Relaxed structures from a DFT study of an O vacancy near the interface of amorphous Al2O3 on amorphous InGaZn4O7

They can include metastable forms and reference structures, such as a clean host or a free molecule. Learned potentials proposed many of the starting structures, and made any amorphous part.

A reaction's end (Al52Ga11H2In11O154Zn44), relaxed in HSE06:
274
Lattice="11 0 0 0 11 0 0 0 25.5228" pbc="T T T"
Al 3.635 1.339 0.032
Zn 3.589 4.413 0.009
O 5.608 3.96 0.138
Zn 0.543 1.339 0.193
Al 10.716 4.546 0.25
O 8.53 7.63 0.313
Zn 5.066 8.634 0.311
Zn 2.235 7.011 0.39
Zn 10.524 7.876 0.432
Ga 6.685 0.477 0.521
In 7.37 5.695 0.479
O 7.03 9.694 0.611
O 3.221 8.892 0.755
O 5.933 7.129 1.259
Zn 8.627 2.364 1.413
O 3.023 5.615 1.391
O 3.969 1.887 1.683
O 10.413 1.528 1.82
O 7.793 4.147 2.047
O 0.043 4.345 1.973
O 0.994 7.63 2.045
O 6.899 1.429 2.089
In 7.644 8.367 2.194
In 5.723 3.228 2.288
Zn 4.456 6.531 2.369
Zn 1.365 5.667 2.52
H 9.793 6.349 2.643
Zn 2.438 8.958 2.603
Zn 10.68 10.857 2.776
O 9.518 9.267 2.969
O 1.676 10.716 3.03
Ga 3.059 1 3.052
Zn 0.343 2.79 3.147
O 4.855 4.889 3.319
H 7.599 6.904 3.271
Zn 10.629 7.705 3.53
In 8.981 4.976 3.646
O 3.842 7.94 3.619
O 6.935 9.695 3.634
O 4.403 0.063 3.846
O 2.196 2.474 3.817
Zn 6.334 0.687 3.864
O 5.639 2.562 4.353
O 1.931 5.518 4.435
Zn 5.31 8.974 4.485
O 10.235 3.526 4.621
Ga 8.625 9.999 4.608
In 3.394 3.924 4.665
O 10.258 0.158 4.756
Zn 5.777 5.764 4.821
O 0.941 8.408 4.864
Zn 2.633 7.346 5.073
O 9.92 6.398 5.187
Zn 1.026 10.363 5.165
O 7.588 5.054 5.264
O 7.684 0.424 5.411
O 6.322 7.402 5.637
Zn 4.259 0.526 5.725
In 0.372 4.888 5.763
O 8.883 8.706 5.886
Zn 9.383 1.458 6.008
Ga 8.108 6.917 5.962
O 4.65 4.672 6.074
O 2.401 0.262 6.194
In 6.477 3.263 6.177
O 5.043 9.78 6.225
In 10.736 7.977 6.606
O 1.8 3.62 6.671
O 3.244 7.746 6.853
Zn 6.606 10.821 6.934
O 5.372 1.499 7.023
Zn 1.51 1.69 7.036
O 8.205 2.498 7.159
Zn 5.316 8.168 7.279
Zn 2.788 9.622 7.431
O 0.567 6.198 7.457
O 0.759 9.488 7.495
O 10.695 1.474 7.605
O 8.695 6.926 7.789
Zn 4.684 5.146 7.966
O 6.259 4.077 8.183
Zn 2.326 6.823 8.254
Ga 1.967 3.863 8.531
O 6.725 9.658 8.468
Zn 4.236 1.212 8.579
Zn 9.71 2.888 8.562
O 5.581 6.776 8.575
Zn 0.046 10.835 8.661
Zn 6.994 2.404 8.807
O 2.55 2.144 8.894
Zn 7.302 5.659 8.86
O 3.825 10.333 8.933
Zn 10.235 5.755 8.97
O 3.118 5.139 9.12
In 8.3 8.544 9.159
O 0.389 4.021 9.423
O 8.784 4.493 9.367
O 9.5 10.142 9.704
O 5.685 1.431 9.934
O 2.378 7.745 9.889
O 8.56 2.062 10.083
Zn 5.688 10.271 10.113
O 10.466 7.133 10.305
O 1.167 10.98 10.271
Zn 5.522 7.3 10.427
O 7.531 7.124 10.451
In 2.844 9.631 10.697
Ga 8.568 0.394 10.829
In 2.143 1.707 10.979
Ga 8.423 3.695 11.119
Ga 1.105 7.274 11.091
Zn 3.475 5.118 11.23
O 4.757 8.871 11.263
Ga 5.403 2.486 11.402
O 6.604 3.905 11.37
Zn 0.404 4.414 11.39
Zn 10.778 9.977 11.414
O 7.179 10.406 11.374
O 3.702 3.194 11.505
Zn 8.991 6.97 11.743
O 3.48 0.335 11.823
O 9.601 4.941 11.863
O 4.941 6.154 11.965
O 1.714 5.774 12.067
O 1.202 8.83 12.061
O 9.793 0.442 12.178
O 0.731 2.67 12.163
O 9.413 8.667 12.668
Zn 6.471 5.312 12.789
O 8.462 2.644 12.898
Zn 4.728 7.864 12.99
Zn 7.75 9.595 13.027
O 5.627 1.641 13.138
Ga 10.191 1.987 13.131
Al 4.114 0.545 13.423
O 8.001 6.246 13.624
Zn 0.029 8.59 13.708
Zn 9.667 5.292 13.81
O 3.007 7.544 13.892
Al 2.013 6.077 14.037
Ga 7.116 2.425 14.119
Zn 4.31 3.261 14.082
O 6.343 8.336 14.106
Zn 1.568 2.699 14.151
O 2.728 4.436 14.242
O 0.23 6.678 14.245
O 3.188 1.669 14.3
O 6.186 4.07 14.345
O 4.227 9.996 14.342
O 0.194 1.257 14.431
O 10.542 3.742 14.402
O 7.216 10.646 14.614
O 1.244 9.641 14.859
Al 7.564 7.324 14.979
Al 2.858 8.931 14.952
Al 5.793 9.768 15.249
Al 0.368 0.013 15.571
O 7.799 1.889 15.773
O 9.028 7.833 15.859
Al 8.129 0.182 15.987
O 4.346 5.69 16.012
O 1.832 6.015 16
O 9.716 10.425 15.969
Al 10.764 3.779 16.117
Al 2.965 4.438 16.149
Al 5.895 4.777 16.058
Al 0.198 6.71 16.065
O 4.592 3.247 16.166
O 6.81 6.375 16.231
O 1.495 3.263 16.27
O 5.333 0.164 16.554
O 10.108 5.424 16.592
O 3.184 8.415 16.594
O 6.357 8.899 16.693
O 7.395 4.158 16.98
Al 9.729 8.967 16.975
O 0.897 0.552 17.076
Al 4.841 1.782 17.108
O 0.328 8.19 17.071
O 9.848 2.881 17.249
Al 3.502 6.495 17.398
Al 1.62 2.007 17.537
Al 7.964 2.538 17.523
Al 8.55 5.367 17.537
O 7.738 0.003 17.73
Al 6.419 7.455 17.785
Al 1.919 8.647 17.824
O 3.286 1.525 17.936
O 3.068 4.73 17.932
Al 6.084 10.239 17.965
O 6.171 2.332 18.203
O 5.015 6.57 18.43
O 7.777 6.593 18.562
O 2.412 7.194 18.622
O 9.485 9.432 18.675
O 2.21 10.028 18.831
O 1.091 2.943 18.933
O 8.791 1.892 19.086
Al 10.194 3.071 19.101
O 9.17 4.575 19.094
O 5.997 8.82 19.07
Al 8.941 0.134 19.239
Al 3.329 0.325 19.234
O 5.088 0.115 19.314
Al 2.508 4.188 19.482
Al 5.737 3.099 19.709
O 6.445 4.692 20.047
O 3.94 3.102 20.08
O 1.136 5.293 20.07
Al 8.182 5.628 20.139
Al 5.192 5.938 20.064
Al 10.002 8.515 20.076
O 0.727 8.404 20.153
O 10.686 0.235 20.267
Al 2.025 6.958 20.327
Al 1.193 10.13 20.421
O 9.318 7.011 20.463
O 3.574 5.579 20.625
Al 5.047 8.651 20.552
O 7.772 10.804 20.57
Al 6.114 0.337 20.837
O 2.47 0.396 20.782
O 10.522 3.012 20.946
O 3.322 8.339 20.965
O 5.894 2.054 21.125
O 5.87 7.167 21.169
Al 0.569 4.345 21.41
Al 10.762 1.408 21.665
O 9.521 9.18 21.668
O 5.324 9.982 21.654
Al 4.236 2.604 21.808
O 2.192 3.745 22.009
O 8.389 5.522 21.993
O 1.846 6.645 22.129
Al 9.043 7.269 22.194
Al 8.405 10.466 22.252
O 0.968 10.046 22.365
Al 3.284 5.332 22.482
Al 2.372 0.293 22.571
O 9.273 1.084 22.554
Al 2.984 8.067 22.735
O 3.975 1.135 22.766
O 4.694 4.049 22.772
O 1.108 1.595 22.891
O 10.79 4.826 22.934
O 6.859 0.318 23.003
Al 5.979 7.221 23.038
O 4.22 6.826 23.136
O 7.668 7.87 23.068
Al 8.975 4.552 23.298
O 10.449 7.481 23.273
O 7.571 3.341 23.353
Al 10.621 9.291 23.371
Al 5.097 10.568 23.379
O 3.281 9.838 23.477
Al 7.934 1.634 23.56
Al 0.84 6.35 23.643
Al 1.686 3.23 23.735
Al 6.039 4.158 23.901
O 8.958 9.896 23.93
O 2.285 5.069 24.054
O 6.516 5.821 24.064
O 5.789 8.868 24.067
O 1.958 7.863 24.215
Al 7.718 8.825 24.611
O 3.063 2.743 24.75
O 0.377 3.116 24.983
Al 2.121 9.576 24.987
O 5.079 0.407 25.092
O 9.069 4.713 25.081
O 0.299 9.514 25.085
O 8.04 1.475 25.282
O 0.347 6.141 25.397
O 2.174 0.333 25.467
